Relaxed structures: Pmmn TaNi3(010) on I41md TaP(101)

3 cells of TaNi3(010) on 3 of TaP(101), with [101] along [1-1-1]; the film is strained by +4.5% and −0.5% in the plane and −0.9% along its normal. The learned potential PET-MAD placed the film on the substrate, for up to three pairs of terminations. DFT then relaxed up to 6 Å on each side of the interface, with the rest of the substrate held and the rest of the film rigid, and the same atoms of each slab alone.

The interface (45 Ni, 24 P and 39 Ta atoms), relaxed in r2SCAN+rVV10:
108
Lattice="1.6588 5.9123 0 -9.9531 0 0 0 0 38.4" pbc="T T F"
P -8.307 1.774 7.036
P -4.989 1.774 7.036
P -1.671 1.774 7.036
Ta -6.635 5.642 8.269
Ta -3.317 5.642 8.269
Ta 0 5.642 8.269
Ta -6.636 2.275 8.891
Ta -3.318 2.275 8.891
Ta 0 2.275 8.891
P -8.294 4.146 9.37
P -4.976 4.146 9.37
P -1.658 4.146 9.37
P -8.295 0.973 10.302
P -4.977 0.973 10.302
P -1.66 0.973 10.302
Ta -6.635 4.569 11.298
Ta -3.317 4.569 11.298
Ta 0.001 4.569 11.298
Ta -6.635 1.401 12.118
Ta -3.317 1.401 12.118
Ta 0 1.401 12.118
P -8.294 3.214 12.629
P -4.977 3.214 12.629
P -1.659 3.214 12.629
P -8.294 0.025 13.425
P -4.976 0.025 13.425
P -1.659 0.025 13.425
Ta -3.314 3.648 14.479
Ta -6.644 3.651 14.502
Ta 0.01 3.652 14.496
Ta -6.639 0.457 15.294
Ta -3.295 0.456 15.281
Ta 0.004 0.462 15.293
P -4.972 2.272 15.799
P -1.653 2.284 15.808
P -8.303 2.28 15.862
P -6.66 5.015 16.642
P -3.277 4.997 16.582
P 0.051 4.983 16.635
Ta -3.345 2.717 17.627
Ta -6.607 2.738 17.677
Ta -0.049 2.738 17.723
Ta -4.926 5.484 18.35
Ta -1.641 5.31 18.448
Ta -8.255 5.41 18.582
P -1.759 1.247 18.769
P -4.996 1.443 19.047
P -8.277 1.506 19.125
Ni -7.051 3.421 20.107
Ni 0.412 3.801 20.131
Ni -3.28 1.718 20.296
Ni -3.215 5.452 20.338
Ni -0.502 1.563 20.413
Ni -6.002 5.559 20.419
Ni -5.773 1.504 21.342
Ni -1.88 3.46 21.325
Ta -4.569 3.696 21.39
Ta -0.612 5.67 21.436
Ni -8.079 5.336 21.475
Ta -8.317 1.765 21.655
Ni -3.4 1.806 22.705
Ni -6.83 3.542 22.683
Ni 0.421 3.746 22.708
Ni -2.975 5.485 22.711
Ni -0.787 1.542 22.75
Ni -5.572 5.727 22.774
Ta -5.736 1.586 23.912
Ta -1.897 3.547 23.893
Ni -4.504 3.852 23.927
Ta -7.983 5.513 23.944
Ni -0.676 5.834 23.944
Ni -8.4 1.915 24.026
Ni -0.759 1.547 25.215
Ni -3.398 1.809 25.186
Ni -6.809 3.523 25.202
Ni 0.45 3.783 25.19
Ni -2.956 5.49 25.194
Ni -5.598 5.745 25.203
Ni -5.698 1.456 26.44
Ta -8.346 1.778 26.439
Ni -1.827 3.426 26.44
Ta -4.475 3.749 26.439
Ni -7.91 5.397 26.44
Ta -0.604 5.72 26.439
Ni -0.74 1.544 27.689
Ni -3.394 1.802 27.686
Ni -6.822 3.515 27.689
Ni 0.477 3.773 27.686
Ni -2.952 5.485 27.689
Ni -5.606 5.744 27.686
Ni -8.383 1.893 28.927
Ni -4.512 3.864 28.927
Ni -0.641 5.835 28.927
Ta -5.738 1.57 28.974
Ta -1.867 3.541 28.974
Ta -7.95 5.511 28.974
Ni -0.754 1.553 30.236
Ni -3.382 1.777 30.21
Ni -6.837 3.523 30.236
Ni 0.488 3.747 30.21
Ni -2.966 5.494 30.236
Ni -5.594 5.718 30.21
Ta -8.325 1.72 31.26
Ta -4.454 3.691 31.26
Ta -0.583 5.662 31.26
Ni -5.726 1.491 31.393
Ni -1.855 3.462 31.393
Ni -7.938 5.433 31.393

The strained slab of Pmmn TaNi3(010) alone (45 Ni and 15 Ta atoms), relaxed in r2SCAN+rVV10:
60
Lattice="1.6588 5.9123 0 -9.9531 0 0 0 0 25.6" pbc="T T F"
Ni -0.77 1.539 7.322
Ni -3.357 1.721 7.266
Ni -6.853 3.51 7.322
Ni 0.513 3.692 7.266
Ni -2.982 5.481 7.322
Ni -5.569 5.663 7.266
Ni -5.7 1.471 8.257
Ni -1.83 3.441 8.257
Ni -7.912 5.412 8.257
Ta -8.325 1.739 8.415
Ta -4.454 3.709 8.415
Ta -0.584 5.68 8.415
Ni -0.736 1.548 9.673
Ni -3.372 1.791 9.666
Ni -6.819 3.519 9.673
Ni 0.498 3.762 9.666
Ni -2.948 5.49 9.673
Ni -5.584 5.733 9.666
Ta -5.735 1.579 10.842
Ta -1.864 3.55 10.842
Ta -7.947 5.521 10.842
Ni -8.371 1.888 10.882
Ni -4.5 3.858 10.882
Ni -0.63 5.829 10.882
Ni -0.728 1.548 12.13
Ni -3.383 1.804 12.114
Ni -6.811 3.519 12.13
Ni 0.488 3.775 12.114
Ni -2.94 5.489 12.13
Ni -5.594 5.746 12.114
Ni -5.683 1.452 13.364
Ta -8.331 1.774 13.363
Ni -1.813 3.422 13.364
Ta -4.46 3.745 13.363
Ni -7.895 5.393 13.364
Ta -0.59 5.716 13.363
Ni -0.725 1.54 14.612
Ni -3.379 1.798 14.61
Ni -6.808 3.51 14.612
Ni 0.491 3.769 14.61
Ni -2.937 5.481 14.612
Ni -5.591 5.74 14.61
Ta -5.723 1.566 15.897
Ni -8.368 1.889 15.851
Ta -1.852 3.537 15.897
Ni -4.497 3.86 15.851
Ta -7.935 5.507 15.897
Ni -0.627 5.83 15.851
Ni -3.367 1.772 17.134
Ni 0.503 3.743 17.134
Ni -5.579 5.714 17.134
Ni -0.74 1.548 17.16
Ni -6.822 3.519 17.16
Ni -2.951 5.49 17.16
Ta -8.31 1.716 18.184
Ta -4.439 3.687 18.184
Ta -0.569 5.658 18.184
Ni -5.711 1.487 18.317
Ni -1.841 3.458 18.317
Ni -7.923 5.429 18.317

The interface (45 Ni, 24 P and 39 Ta atoms), relaxed in r2SCAN+rVV10:
108
Lattice="1.6588 5.9123 0 -9.9531 0 0 0 0 38.4" pbc="T T F"
Ta -6.639 5.848 7.391
Ta -3.321 5.848 7.391
Ta -0.003 5.848 7.391
Ta -6.636 2.245 8.067
Ta -3.318 2.245 8.067
Ta 0 2.245 8.067
P -8.294 4.185 8.343
P -4.976 4.185 8.343
P -1.659 4.185 8.343
P -8.294 1.037 9.461
P -4.977 1.037 9.461
P -1.659 1.037 9.461
Ta -6.635 4.605 10.343
Ta -3.317 4.605 10.343
Ta 0.001 4.605 10.343
Ta -6.635 1.441 11.249
Ta -3.317 1.441 11.249
Ta 0 1.441 11.249
P -8.295 3.282 11.705
P -4.977 3.282 11.705
P -1.659 3.282 11.705
P -8.294 0.025 12.512
P -4.976 0.025 12.512
P -1.659 0.025 12.512
Ta -6.635 3.654 13.573
Ta -3.318 3.654 13.573
Ta 0 3.654 13.573
Ta -6.644 0.472 14.38
Ta -3.313 0.474 14.369
Ta -0.001 0.468 14.387
P -8.292 2.288 14.934
P -4.993 2.289 14.91
P -1.64 2.288 14.903
P -6.665 4.997 15.698
P -3.305 5.006 15.659
P -0.007 4.997 15.692
Ta -3.316 2.719 16.718
Ta 0.022 2.738 16.834
Ta -6.646 2.737 16.871
Ta -4.972 5.507 17.445
Ta -1.689 5.49 17.502
Ta -8.339 5.433 17.577
P -1.626 1.337 18.038
P -4.974 1.385 18.124
P -8.302 1.314 18.203
P -3.387 3.976 18.781
P -0.302 4.019 19.006
P -6.557 4.364 18.952
Ni -8.314 3.19 19.49
Ni 0.029 1.178 19.757
Ni -5.753 2.594 19.789
Ni -2.596 1.244 19.933
Ni -1.98 4.957 20.082
Ni -4.788 5.082 20.055
Ni -0.916 2.937 21.048
Ni -7.1 4.949 21.001
Ni -4.795 0.869 21.096
Ta -7.469 1.253 21.078
Ta 0.36 5.274 21.117
Ta -3.538 3.191 21.254
Ni 0.195 1.068 22.32
Ni -5.918 3.001 22.297
Ni -8.533 3.27 22.283
Ni -2.435 1.291 22.403
Ni -1.992 4.99 22.445
Ni -4.686 5.236 22.427
Ta -4.817 1.077 23.575
Ni -7.457 1.406 23.568
Ta -0.921 3.046 23.579
Ta -7.026 5.017 23.565
Ni 0.316 5.326 23.598
Ni -3.577 3.368 23.654
Ni 0.21 1.043 24.841
Ni -2.45 1.298 24.845
Ni -5.896 3.025 24.831
Ni -8.533 3.279 24.811
Ni -2.009 4.991 24.88
Ni -4.677 5.255 24.856
Ni -4.759 0.951 26.086
Ta -7.407 1.274 26.086
Ni -0.889 2.922 26.086
Ta -3.536 3.245 26.086
Ni -6.971 4.893 26.086
Ta 0.334 5.215 26.086
Ni 0.199 1.04 27.335
Ni -2.455 1.298 27.333
Ni -5.884 3.01 27.335
Ni -8.538 3.269 27.333
Ni -2.013 4.981 27.335
Ni -4.667 5.24 27.333
Ta -4.799 1.066 28.62
Ni -7.444 1.389 28.573
Ta -0.929 3.036 28.62
Ni -3.573 3.359 28.573
Ta -7.011 5.007 28.62
Ni 0.297 5.33 28.573
Ni 0.184 1.048 29.882
Ni -2.443 1.272 29.857
Ni -5.898 3.019 29.882
Ni -8.526 3.243 29.857
Ni -2.028 4.99 29.882
Ni -4.655 5.214 29.857
Ta -7.386 1.216 30.907
Ta -3.515 3.187 30.907
Ta 0.355 5.158 30.907
Ni -4.787 0.987 31.04
Ni -0.917 2.958 31.04
Ni -6.999 4.928 31.04

The interface (45 Ni, 24 P and 39 Ta atoms), relaxed in r2SCAN+rVV10:
108
Lattice="1.6588 5.9123 0 -9.9531 0 0 0 0 38.4" pbc="T T F"
P -8.307 1.774 6.827
P -4.989 1.774 6.827
P -1.671 1.774 6.827
Ta -6.635 5.642 8.06
Ta -3.317 5.642 8.06
Ta 0 5.642 8.06
Ta -6.636 2.275 8.682
Ta -3.318 2.275 8.682
Ta 0 2.275 8.682
P -8.294 4.146 9.161
P -4.976 4.146 9.161
P -1.658 4.146 9.161
P -8.295 0.973 10.093
P -4.977 0.973 10.093
P -1.66 0.973 10.093
Ta -6.635 4.569 11.089
Ta -3.317 4.569 11.089
Ta 0.001 4.569 11.089
Ta -6.635 1.401 11.909
Ta -3.317 1.401 11.909
Ta 0 1.401 11.909
P -8.294 3.214 12.42
P -4.977 3.214 12.42
P -1.659 3.214 12.42
P -8.294 0.025 13.216
P -4.976 0.025 13.216
P -1.659 0.025 13.216
Ta -6.646 3.643 14.293
Ta -3.322 3.649 14.286
Ta 0.009 3.648 14.285
Ta -6.642 0.476 15.072
Ta -3.322 0.483 15.058
Ta 0.008 0.472 15.071
P -4.994 2.295 15.639
P -1.652 2.294 15.626
P -8.297 2.283 15.686
P -6.604 4.981 16.413
P -3.321 5.013 16.378
P -0.017 5.021 16.374
Ta -3.33 2.722 17.476
Ta -0.031 2.799 17.528
Ta -6.642 2.745 17.561
Ta -8.277 5.43 18.127
Ta -1.667 5.69 18.107
Ta -4.944 5.539 18.175
P -1.574 1.378 18.87
P -5.003 1.442 19.029
Ni -8.518 1.075 19.382
P -8.336 3.172 19.452
Ni -1.926 3.673 19.453
Ni -4.641 3.598 19.682
Ni -6.819 4.507 20.162
Ta 0.176 4.877 20.484
Ni -2.759 5.713 20.519
Ni -0.421 2.174 20.596
Ta -6.822 0.281 20.908
Ta -3.124 2.017 20.855
Ni -8.107 2.563 21.648
Ni -9.339 0.247 21.838
Ni -5.512 2.217 21.862
Ni -1.641 4.062 21.96
Ni -4.164 4.272 22.021
Ni -1.981 0.469 22.256
Ta -6.596 4.207 23.081
Ni 0.8 4.469 23.096
Ta -4.418 0.218 23.183
Ni -7.102 0.661 23.203
Ta -0.445 2.242 23.171
Ni -3.14 2.476 23.255
Ni -9.33 0.225 24.392
Ni -5.47 2.209 24.391
Ni -8.093 2.504 24.37
Ni -1.58 4.166 24.419
Ni -4.265 4.426 24.431
Ni -2.026 0.454 24.533
Ni -4.331 0.139 25.668
Ta -6.979 0.462 25.668
Ni -0.461 2.11 25.668
Ta -3.108 2.432 25.668
Ni -6.543 4.08 25.668
Ta 0.763 4.403 25.668
Ni -9.326 0.229 26.893
Ni -2.027 0.492 26.924
Ni -5.455 2.2 26.893
Ni -8.11 2.462 26.924
Ni -1.585 4.17 26.893
Ni -4.239 4.433 26.924
Ta -4.374 0.265 28.192
Ni -7.014 0.576 28.17
Ta -0.503 2.236 28.192
Ni -3.144 2.547 28.17
Ta -6.586 4.207 28.192
Ni 0.727 4.518 28.17
Ni -9.344 0.277 29.327
Ni -5.473 2.248 29.327
Ni -1.602 4.218 29.327
Ni -2.003 0.476 29.457
Ni -8.086 2.446 29.457
Ni -4.215 4.417 29.457
Ta -6.931 0.448 30.582
Ta -3.06 2.418 30.582
Ta 0.81 4.389 30.582
Ni -4.354 0.215 30.703
Ni -0.483 2.185 30.703
Ni -6.565 4.156 30.703
Ni -9.281 0.314 31.609
Ni -5.41 2.285 31.609
Ni -1.54 4.256 31.609

The strained slab of Pmmn TaNi3(010) alone (45 Ni and 15 Ta atoms), relaxed in r2SCAN+rVV10:
60
Lattice="1.6588 5.9123 0 -9.9531 0 0 0 0 25.6" pbc="T T F"
Ni -4.221 4.347 6.811
Ni -9.293 0.265 6.898
Ni -1.729 4.091 6.856
Ni -4.381 0.133 7.812
Ni -0.501 2.154 7.787
Ni -6.554 4.058 7.785
Ta 0.821 4.334 7.932
Ta -6.988 0.356 7.969
Ta -3.097 2.36 7.969
Ni -5.488 2.175 9.005
Ni -2.004 0.418 9.067
Ni -8.109 2.424 9.053
Ni -9.369 0.248 9.184
Ni -1.593 4.172 9.156
Ni -4.257 4.383 9.189
Ta -4.389 0.267 10.301
Ta -0.527 2.219 10.32
Ta -6.611 4.164 10.303
Ni 0.718 4.487 10.348
Ni -7.032 0.554 10.355
Ni -3.138 2.52 10.365
Ni -9.345 0.206 11.611
Ni -2.037 0.466 11.592
Ni -5.475 2.188 11.574
Ni -8.122 2.432 11.589
Ni -1.595 4.166 11.601
Ni -4.249 4.407 11.61
Ni -4.341 0.115 12.843
Ta -6.989 0.438 12.842
Ni -0.471 2.086 12.843
Ta -3.118 2.408 12.842
Ni -6.553 4.056 12.843
Ta 0.752 4.379 12.842
Ni -9.336 0.205 14.068
Ni -2.037 0.468 14.098
Ni -5.466 2.176 14.068
Ni -8.12 2.438 14.098
Ni -1.595 4.146 14.068
Ni -4.249 4.409 14.098
Ni -7.025 0.552 15.345
Ni -3.154 2.523 15.345
Ni 0.717 4.494 15.345
Ta -4.384 0.241 15.366
Ta -0.513 2.212 15.366
Ta -6.596 4.183 15.366
Ni -9.354 0.253 16.502
Ni -5.483 2.224 16.502
Ni -1.613 4.194 16.502
Ni -2.014 0.452 16.632
Ni -8.096 2.423 16.632
Ni -4.225 4.393 16.632
Ta -6.941 0.424 17.756
Ta -3.071 2.395 17.756
Ta 0.8 4.365 17.756
Ni -4.364 0.191 17.878
Ni -0.493 2.161 17.878
Ni -6.576 4.132 17.878
Ni -9.291 0.29 18.783
Ni -5.42 2.261 18.783
Ni -1.55 4.232 18.783
